Relaxed surfaces of Co3Al2B2 (Cmmm)

Miller indices refer to the conventional cell with roughly a = 2.9 Å, b = 16.6 Å, c = 2.8 Å. A slab's termination, or an adsorbate's site, needn't be the most stable one. Unless it was free, the lattice is the bulk crystal's, which may come from another functional.

A (111) slab (12 Al, 12 B and 18 Co atoms), relaxed in PBEsol:
42
Lattice="3.9971 0 0 -1.0575 8.4458 0 0 0 24.8008" pbc="T T F"
B 2.956 4.579 7.081
Al 3.084 6.783 7.205
Co 1.035 5.157 7.326
Co 1.099 8.17 7.538
Al 0.146 1.167 7.56
B 0.072 3.418 7.681
Co 2.072 2.871 7.905
B 1.04 4.263 9.019
Co 3.069 4.891 9.211
Al 1.143 6.581 9.271
Co -0.851 7.964 9.434
Al 2.202 0.909 9.553
Co 0.142 2.575 9.886
B 2.135 3.186 9.889
Co 1.053 4.704 11.006
B 3.065 4.062 11.148
Al -0.765 6.359 11.244
Co 1.256 7.74 11.409
Al 0.298 0.666 11.562
Co 2.177 2.25 11.676
B 0.204 2.935 11.964
B 1.552 3.862 12.837
Co -0.422 4.546 13.124
Al 1.458 6.13 13.239
Co -0.558 7.502 13.392
Al 2.521 0.437 13.557
B 2.687 2.734 13.653
Co 0.703 2.092 13.795
B -0.379 3.611 14.912
Co 1.613 4.221 14.915
Al -0.446 5.887 15.248
Co 1.55 7.278 15.366
Al 0.613 0.215 15.53
Co 2.683 1.905 15.59
B 0.715 2.534 15.782
Co -0.316 3.925 16.896
B 1.683 3.379 17.12
Al 1.61 5.629 17.241
Co -0.401 7.072 17.263
Co 0.72 1.639 17.475
Al 2.669 0.013 17.596
B 2.796 2.217 17.72

A (061) slab (12 Al, 12 B and 18 Co atoms), relaxed in PBEsol:
42
Lattice="2.9075 0 0 1.4537 11.7493 0 0 0 24.4955" pbc="T T F"
B 2.907 7.668 7.149
Al 2.907 0.208 7.229
Al 2.907 4.185 7.227
Co 1.454 2.219 7.407
B 1.454 8.437 7.394
Co 2.907 9.751 7.408
Co 1.454 6.334 7.663
B 2.907 5.773 8.982
Co 1.454 0.206 9.273
Al 2.907 2.205 9.27
Co 2.907 7.839 9.282
Al 1.454 9.989 9.296
Co 1.454 4.378 9.503
B 1.454 6.478 9.708
B 2.907 3.832 10.914
Co 2.907 5.936 11.113
Al 2.907 0.275 11.228
Co 2.907 10.044 11.248
Al 1.454 8.087 11.301
Co 1.454 2.422 11.464
B 1.454 4.524 11.619
B 2.907 1.909 12.876
Co 2.907 4.012 13.032
Co 2.907 8.139 13.247
Al 1.454 10.096 13.195
Al 1.454 6.159 13.267
Co 1.454 0.498 13.383
B 1.454 2.602 13.582
B 1.454 11.705 14.787
Co 2.907 2.056 14.993
Al 1.454 4.229 15.226
Co 2.907 6.228 15.222
Al 1.454 8.194 15.199
Co 2.907 10.345 15.214
B 1.454 0.661 15.514
Co 2.907 0.1 16.833
Co 2.907 4.214 17.088
Co 2.907 8.432 17.088
B 1.454 9.746 17.101
Al 1.454 2.249 17.269
Al 1.454 6.226 17.267
B 2.907 10.515 17.347

A (150) slab (10 Al, 10 B and 15 Co atoms), relaxed in PBEsol:
35
Lattice="2.7429 0 0 0 11.0983 0 0 0 24.5488" pbc="T T F"
B 1.371 1.808 7.071
Al 1.371 5.603 7.619
Co 0 3.214 7.7
Co 0 0.73 8.03
Al 1.371 9.617 7.981
Co 0 7.581 8.054
B 1.371 2.111 8.774
B 1.371 3.858 9.136
Co 0 5.26 9.908
Al 1.371 7.53 9.944
Co 0 9.571 10.104
Co 0 2.665 10.232
Al 1.371 0.435 10.26
B 1.371 4.079 10.908
B 1.371 5.774 11.397
Co 0 7.182 12.135
Al 1.371 9.411 12.11
Co 0 0.327 12.274
Al 1.371 2.342 12.439
Co 0 4.57 12.414
B 1.371 5.979 13.152
B 1.371 7.674 13.641
Al 1.371 0.219 14.289
Co 0 9.087 14.317
Co 0 2.182 14.445
Al 1.371 4.223 14.604
Co 0 6.492 14.641
B 1.371 7.895 15.413
B 1.371 9.642 15.775
Co 0 4.172 16.494
Co 0 11.022 16.518
Al 1.371 2.136 16.568
Co 0 8.539 16.849
Al 1.371 6.15 16.93
B 1.371 9.944 17.477

A (0 10 1) slab (16 Al, 16 B and 24 Co atoms), relaxed in PBEsol:
56
Lattice="2.9075 0 0 1.4537 16.0754 0 0 0 25.0031" pbc="T T F"
Al 2.907 2.801 6.994
B 2.907 12.056 7.248
Co 1.454 10.728 7.51
Co 1.454 4.557 7.617
B 1.454 12.77 7.591
Al 2.907 6.447 7.901
Co 2.907 14.014 7.947
Al 2.907 0.038 8.204
B 2.907 9.733 8.575
Co 1.454 1.976 8.741
Co 1.454 8.258 8.882
Al 2.907 3.972 9.407
Co 2.907 11.703 9.372
B 1.454 10.274 9.459
Al 1.454 13.794 9.833
B 2.907 7.438 10.058
Co 1.454 5.952 10.161
Co 2.907 15.746 10.205
Al 2.907 1.589 10.689
Co 2.907 9.454 10.743
B 1.454 7.943 10.921
B 2.907 5.152 11.423
Al 1.454 11.495 11.363
Co 1.454 3.667 11.487
Co 2.907 13.424 11.74
Al 1.454 15.348 12.132
Co 2.907 7.149 12.173
B 1.454 5.644 12.282
B 2.907 2.803 12.721
Co 1.454 1.298 12.83
Al 1.454 9.174 12.871
Co 2.907 11.098 13.263
Co 2.907 4.78 13.516
B 1.454 3.295 13.58
Al 1.454 13.026 13.64
B 2.907 0.503 14.082
Al 1.454 6.857 14.314
Co 2.907 15.067 14.261
Co 2.907 2.495 14.842
Co 2.907 8.776 14.798
B 1.454 1.008 14.945
Al 1.454 10.728 15.17
B 1.454 14.248 15.545
Al 1.454 4.475 15.596
Co 2.907 12.819 15.631
Co 2.907 0.188 16.121
Co 2.907 6.471 16.262
B 2.907 14.789 16.428
Al 1.454 8.408 16.799
Al 1.454 1.999 17.102
Co 2.907 10.508 17.056
Co 2.907 3.889 17.386
B 1.454 11.752 17.412
Co 1.454 13.794 17.494
B 2.907 12.466 17.755
Al 1.454 5.646 18.009

A (081) slab (14 Al, 14 B and 21 Co atoms), relaxed in PBEsol with the first 19 atoms held:
49
Lattice="2.9075 0 0 1.4537 13.8097 0 0 0 25.5199" pbc="T T F"
Co 1.454 0.735 10.625
Al 2.907 2.678 10.908
B 2.907 6.253 11.068
Co 1.454 4.784 11.405
Co 2.907 8.317 11.511
B 1.454 6.848 11.847
Al 1.454 10.423 12.007
Co 2.907 12.366 12.291
Al 2.907 0.499 12.574
B 2.907 4.074 12.734
Co 1.454 2.605 13.07
Co 2.907 6.138 13.176
B 1.454 4.669 13.513
Al 1.454 8.244 13.673
Co 2.907 10.187 13.956
Al 1.454 12.129 14.24
B 2.907 1.895 14.4
Co 1.454 0.425 14.736
Co 2.907 3.959 14.842
Al 2.907 3.455 7.047
Co 1.454 5.283 7.422
Al 2.907 7.205 7.447
B 2.907 10.602 7.856
Co 1.454 9.22 8.167
B 1.454 11.322 8.219
Co 2.907 12.607 8.44
Al 2.907 0.902 8.57
Co 1.454 2.877 8.913
Al 2.907 4.908 9.264
B 2.907 8.474 9.396
Co 1.454 7.02 9.751
Co 2.907 10.469 9.992
B 1.454 9.065 10.21
Al 1.454 12.584 10.351
B 1.454 2.492 15.206
Al 1.454 6.04 15.359
Co 2.907 7.999 15.617
Al 1.454 9.947 15.886
B 1.454 13.503 16.059
Co 2.907 12.074 16.235
Co 2.907 1.78 16.451
B 1.454 0.3 16.899
Al 1.454 3.813 17.147
Co 2.907 5.756 17.201
Al 1.454 7.686 17.661
Co 2.907 9.833 17.777
Co 1.454 13.149 18.021
B 1.454 11.103 18.057
B 2.907 11.832 18.367

A (171) slab (28 Al, 28 B and 42 Co atoms), relaxed in PBEsol:
98
Lattice="7.9942 0 0 0.592 10.9133 0 0 0 24.7528" pbc="T T F"
Co 0.589 10.795 7.302
Al 0.805 8.477 7.6
Co 5.771 3.645 7.739
Al 4.781 8.605 7.663
Al 5.962 1.095 7.825
Co 1.778 3.645 7.755
B 3.775 4.145 7.796
B 7.773 4.154 7.807
B 2.667 5.452 7.78
B 6.669 5.461 7.778
Al 1.992 1.067 7.877
Co 4.733 5.88 8.239
Co 0.738 5.883 8.259
Co 2.759 9.631 8.558
Co 6.783 9.676 8.552
Co 3.764 2.427 8.932
Co 7.76 2.415 8.885
Al 2.817 7.256 9.042
Al 6.795 7.273 9.033
B 0.798 4.202 9.337
B 4.808 4.22 9.319
Al 4.757 10.722 9.371
B 1.762 2.687 9.508
B 5.781 2.7 9.48
Al 0.799 10.687 9.531
Co 2.849 4.706 9.827
Co 6.847 4.703 9.828
Co 0.842 8.26 10.025
Co 4.833 8.307 10.027
Co 2.27 0.973 10.581
Co 6.255 0.986 10.576
Al 0.912 6 10.742
Al 4.908 6.011 10.728
B 0.238 1.638 10.793
B 4.221 1.615 10.801
B 2.964 2.92 10.838
B 6.971 2.921 10.819
Al 2.853 9.405 10.939
Al 6.835 9.408 10.929
Co 4.945 3.523 11.219
Co 0.967 3.536 11.251
Co 2.936 7.066 11.574
Co 6.923 7.064 11.566
Co 0.752 10.782 12.035
Co 4.755 10.777 12.024
B 1.227 1.725 12.27
B 5.222 1.727 12.262
Al 3.037 4.719 12.307
Al 7.029 4.713 12.311
Al 0.965 8.177 12.441
Al 4.957 8.171 12.445
B 2.18 0.25 12.491
B 6.175 0.252 12.482
Co 3.239 2.113 12.729
Co 7.242 2.109 12.718
Co 1.071 5.826 13.186
Co 5.059 5.824 13.179
Co 3.049 9.367 13.533
Co 7.027 9.354 13.502
Al 1.16 3.482 13.824
Al 5.141 3.485 13.814
B 1.023 9.969 13.933
B 5.031 9.97 13.914
B 7.164 0.339 13.96
B 3.182 0.362 13.952
Al 3.087 6.879 14.025
Al 7.082 6.89 14.011
Co 1.147 0.991 14.177
Co 5.133 1.004 14.172
Co 3.161 4.583 14.725
Co 7.152 4.63 14.728
Co 1.147 8.187 14.925
Co 5.145 8.184 14.925
Al 7.195 2.204 15.222
B 6.232 10.203 15.245
B 2.214 10.191 15.272
Al 3.237 2.168 15.382
B 3.186 8.67 15.434
B 7.196 8.688 15.416
Al 1.199 5.617 15.719
Al 5.177 5.634 15.71
Co 4.23 10.463 15.821
Co 8.228 10.476 15.868
Co 1.211 3.214 16.201
Co 5.235 3.259 16.195
Co 3.261 7.01 16.514
Co 7.256 7.007 16.494
Al 1.441 0.882 16.928
Al 5.41 0.91 16.876
B 8.216 8.737 16.945
B 1.325 7.429 16.975
B 5.327 7.438 16.973
B 4.219 8.745 16.956
Co 2.223 9.245 17.014
Co 6.216 9.245 16.998
Al 3.213 4.285 17.09
Al 7.189 4.413 17.153
Co 7.405 2.095 17.451

A (191) slab (16 Al, 16 B and 24 Co atoms), relaxed in PBEsol:
56
Lattice="3.9971 0 0 -1.523 12.286 0 0 0 24.5024" pbc="T T F"
Al -1.396 11.759 7.191
Co -0.115 2.013 7.364
B 1.884 2.515 7.453
B 0.781 3.816 7.577
Co 2.768 9.344 7.637
Al 2.894 6.903 7.76
Co 2.852 4.182 8.092
Co 1.856 0.696 8.368
Al 0.774 10.288 8.407
Co 0.885 7.881 8.792
B 3.847 0.857 8.998
B 2.907 2.411 8.989
Al 0.917 5.47 9.025
Co 0.961 2.851 9.55
Co -1.048 11.322 9.765
Al 2.891 8.811 9.885
Co 2.943 6.374 10.111
B 0.924 11.968 10.055
B 1.087 0.938 10.329
Al 3.018 4.037 10.574
Co 3.067 1.545 10.81
Al 0.938 7.404 11.145
Co 0.904 10.035 11.067
Co 1.041 4.989 11.523
B -1.131 10.425 11.541
B 1.935 11.916 11.553
Al 1.157 2.55 12.002
Co -0.016 12.189 12.046
Al 3.072 5.983 12.5
Co 2.723 8.631 12.457
B 0.772 8.904 12.95
Co 3.189 3.545 12.979
B -0.159 10.395 12.961
Al 3.291 1.13 13.358
Co 1.803 10.785 13.435
Co 1.162 6.989 13.692
Al 1.211 4.497 13.928
B -0.854 7.596 14.173
Co 1.287 2.16 14.391
B 1.783 8.851 14.448
Al -0.184 12.009 14.617
Co -0.243 9.498 14.738
Co 3.269 5.683 14.952
Al 3.313 3.064 15.478
B 1.323 6.123 15.513
B 0.383 7.677 15.505
Co 3.345 0.653 15.71
Co 2.374 7.838 16.135
Al 1.933 10.532 16.096
Co 1.378 4.352 16.41
Al 1.336 1.631 16.742
B -0.549 4.718 16.926
Co -0.062 11.476 16.866
B 2.346 6.019 17.049
Co 0.348 6.521 17.138
Al 0.106 9.061 17.311

A (131) slab (24 Al, 24 B and 36 Co atoms), relaxed in PBEsol:
84
Lattice="7.9942 0 0 0.8247 8.9047 0 0 0 25.2946" pbc="T T F"
Co 7.97 0.089 7.228
Al 1.954 1.318 7.5
Al 5.972 1.308 7.496
B 0.665 4.697 7.75
B 4.674 4.729 7.751
Co 2.746 5.217 8.135
Co 6.729 5.212 8.135
B 1.792 3.47 8.16
B 5.772 3.465 8.155
Al 0.813 6.835 8.225
Co 3.779 2.912 8.297
Co 7.788 2.907 8.288
Al 4.828 6.871 8.276
Co 2.816 8.153 8.836
Co 6.853 8.174 8.845
Al 3.98 0.567 9.2
Al 7.988 0.622 9.408
B 2.723 4.038 9.726
B 6.708 4.021 9.719
Co 5.773 2.156 9.838
Co 0.726 4.694 9.816
Co 4.723 4.682 9.823
Co 1.8 2.194 9.866
B 3.816 2.731 10.309
B 7.803 2.744 10.314
Al 2.933 6.242 10.303
Al 6.922 6.246 10.294
Co 0.96 7.488 10.737
Co 4.95 7.525 10.708
Al 2.998 8.868 11.148
Al 6.964 8.85 11.162
B 5.176 3.439 11.352
B 1.173 3.451 11.364
Co 3.196 4.048 11.821
Co 7.192 4.054 11.816
Co 0.331 1.511 11.876
Co 4.317 1.511 11.888
B 2.33 2.166 11.891
B 6.327 2.161 11.871
Al 1.168 5.58 12.223
Al 5.162 5.585 12.209
Co 3.177 6.9 12.644
Co 7.165 6.886 12.651
Al 1.18 8.206 13.071
Al 5.18 8.201 13.086
B 3.19 2.72 13.423
B 7.187 2.715 13.404
Co 1.192 3.37 13.418
Co 5.2 3.371 13.406
Co 2.325 0.827 13.479
Co 6.322 0.834 13.474
B 0.35 1.43 13.93
B 4.342 1.443 13.943
Al 3.378 4.936 14.132
Al 7.343 4.918 14.147
Co 1.388 6.298 14.558
Co 5.392 6.261 14.586
B 1.714 2.137 14.98
B 5.701 2.15 14.986
Al 3.419 7.54 15.001
Al 7.409 7.544 14.992
Co 7.717 2.688 15.429
Co 0.797 0.188 15.478
Co 4.794 0.199 15.472
Co 3.745 2.726 15.457
B 6.794 0.844 15.569
B 2.81 0.86 15.575
Al 1.529 4.259 15.886
Al 5.537 4.314 16.095
Co 3.489 5.612 16.449
Co 7.526 5.633 16.458
Co 1.73 1.974 17.007
Co 5.739 1.969 16.998
Al 5.514 6.915 17.018
B 3.745 1.416 17.14
B 7.725 1.412 17.135
Al 1.535 6.951 17.069
Co 3.613 8.574 17.159
Co 7.596 8.569 17.16
B 0.858 0.184 17.545
B 4.844 0.152 17.544
Al 3.545 3.574 17.799
Al 7.563 3.564 17.794
Co 1.547 4.793 18.066

A (010) slab (4 Al, 4 B and 6 Co atoms), relaxed in PBEsol with the first 6 atoms held:
14
Lattice="2.7429 0 0 0 2.9075 0 0 0 29.1201" pbc="T T F"
Co 0 1.454 12.318
Al 1.371 0 13.723
Co 0 1.454 15.397
B 1.371 0 16.022
B 1.371 1.454 17.002
Co 0 0 17.627
Co 0 0 7.163
B 1.371 1.454 7.558
B 1.371 0 8.627
Co 0 1.454 9.262
Al 1.371 0 10.921
Al 1.371 1.454 19.301
Co 0 0 20.767
Al 1.371 1.454 22.09

A (1 11 0) slab (16 Al, 16 B and 24 Co atoms), relaxed in PBEsol:
56
Lattice="2.7429 0 0 0 18.057 0 0 0 24.6109" pbc="T T F"
Al 1.371 14.689 7.149
B 1.371 4.557 7.446
B 1.371 2.885 7.577
Co 0 6.096 7.705
Co 0 12.882 7.816
Co 0 1.5 7.891
Al 1.371 10.921 8.039
Al 1.371 17.522 8.254
B 1.371 7.261 8.678
Co 0 8.784 8.882
Co 0 15.601 8.93
Co 0 3.915 8.954
B 1.371 5.478 8.995
Al 1.371 13.598 9.597
Al 1.371 1.926 9.782
B 1.371 9.855 10.067
Co 0 6.545 10.214
B 1.371 8.097 10.266
Co 0 11.44 10.296
Co 0 18.033 10.335
Al 1.371 16.115 10.898
Al 1.371 4.476 11.043
Co 0 9.099 11.491
B 1.371 12.446 11.521
B 1.371 10.674 11.648
Co 0 2.545 11.68
Co 0 14.033 11.741
Al 1.371 0.594 12.256
Al 1.371 7.065 12.355
Co 0 5.114 12.931
Co 0 11.683 12.87
B 1.371 15.041 12.963
B 1.371 13.27 13.09
Co 0 16.617 13.12
Al 1.371 3.183 13.568
Al 1.371 9.601 13.713
Co 0 7.683 14.276
Co 0 14.275 14.315
B 1.371 17.618 14.345
Co 0 1.114 14.397
B 1.371 15.86 14.544
Al 1.371 5.733 14.829
Al 1.371 12.118 15.014
B 1.371 2.181 15.616
Co 0 3.743 15.657
Co 0 10.114 15.681
Co 0 16.932 15.729
B 1.371 0.398 15.933
Al 1.371 8.194 16.357
Al 1.371 14.795 16.572
Co 0 6.158 16.72
Co 0 12.833 16.795
Co 0 1.562 16.905
B 1.371 4.774 17.034
B 1.371 3.101 17.165
Al 1.371 11.027 17.461

A (0 12 1) slab (18 Al, 18 B and 27 Co atoms), relaxed in PBEsol with the first 28 atoms held:
63
Lattice="2.9075 0 0 1.4537 18.4709 0 0 0 26.9168" pbc="T T F"
Co 2.907 8.662 11.123
B 1.454 7.156 11.189
Co 2.907 14.947 11.375
Co 1.454 2.762 11.627
B 2.907 4.268 11.561
Al 1.454 10.644 11.992
Al 1.454 16.807 12.004
B 1.454 4.713 12.434
Co 2.907 6.218 12.369
Co 2.907 12.504 12.621
B 2.907 1.824 12.807
Co 1.454 0.318 12.873
Al 1.454 8.2 13.237
Al 1.454 14.363 13.25
Co 2.907 3.774 13.614
B 1.454 2.269 13.68
Co 2.907 10.06 13.866
Co 2.907 16.345 14.118
B 1.454 17.851 14.052
Al 1.454 5.756 14.482
Al 1.454 11.92 14.495
Co 2.907 1.331 14.86
B 2.907 18.296 14.925
Co 2.907 7.616 15.111
B 1.454 15.407 15.298
Co 2.907 13.901 15.363
Al 1.454 3.312 15.728
Al 1.454 9.476 15.741
Al 2.907 2.292 7.057
Co 1.454 3.995 7.783
Al 2.907 5.879 8.139
Al 1.454 18.076 8.265
Co 1.454 1.392 8.813
B 2.907 9.158 9.116
Co 1.454 7.718 9.203
Al 2.907 3.301 9.533
Al 1.454 15.57 9.569
B 1.454 9.767 9.676
Co 2.907 11.017 10.086
Co 2.907 17.391 10.061
B 2.907 6.755 10.29
Co 1.454 5.254 10.401
Al 1.454 13.018 10.644
Al 2.907 0.808 10.743
Co 1.454 17.41 16.038
B 2.907 15.891 16.242
Co 2.907 5.166 16.346
Co 2.907 11.445 16.57
B 1.454 12.945 16.562
Al 1.454 7.019 16.958
Al 1.454 0.776 17.088
Co 1.454 14.841 17.221
Co 2.907 2.673 17.482
B 2.907 13.403 17.515
Co 2.907 9.027 17.675
B 1.454 10.44 17.761
Al 1.454 4.467 18.302
Co 1.454 12.308 18.478
B 2.907 10.892 18.713
Co 2.907 6.54 18.789
B 1.454 7.719 19.325
Co 1.454 9.736 19.637
B 2.907 8.394 19.73

A (131) slab (12 Al, 12 B and 18 Co atoms), relaxed in PBEsol with the first 16 atoms held:
42
Lattice="3.9971 0 0 0.8247 8.9047 0 0 0 24.8224" pbc="T T F"
Co 1.29 6.223 10.296
Al 3.289 7.546 10.768
B 1.407 2.064 10.93
Co 3.405 2.653 11.141
Co 0.465 0.217 11.331
B 2.464 0.806 11.541
Al 1.407 4.229 11.703
Co 3.405 5.552 12.175
Al 1.407 6.875 12.647
B 3.522 1.393 12.81
Co 1.523 1.982 13.02
Co 3.405 8.451 13.21
B 0.582 0.135 13.42
Al 3.522 3.558 13.582
Co 1.523 4.881 14.054
Al 3.522 6.205 14.526
Al 3.194 8.889 7.099
B 1.155 3.47 7.23
B 2.271 2.185 7.519
Co 3.208 3.981 7.609
Co 0.272 1.642 7.711
Al 1.238 5.616 7.798
Co 3.238 6.881 8.445
Al 1.222 8.188 8.789
B 3.215 2.735 9.073
Co 2.327 0.899 9.437
Co 1.228 3.362 9.351
B 0.327 1.466 9.672
Al 3.293 4.918 9.832
B 1.666 0.729 14.679
Co 3.668 1.281 14.909
Co 1.58 7.76 15.014
B 3.577 8.375 15.283
Al 1.593 2.896 15.418
Co 3.574 4.251 15.952
Al 1.573 5.552 16.541
Co 1.723 0.611 16.665
B 3.732 0.024 16.766
Co 3.607 7.173 16.768
B 1.682 7.687 17.138
Al 3.643 2.188 17.35
Co 1.639 3.418 17.594
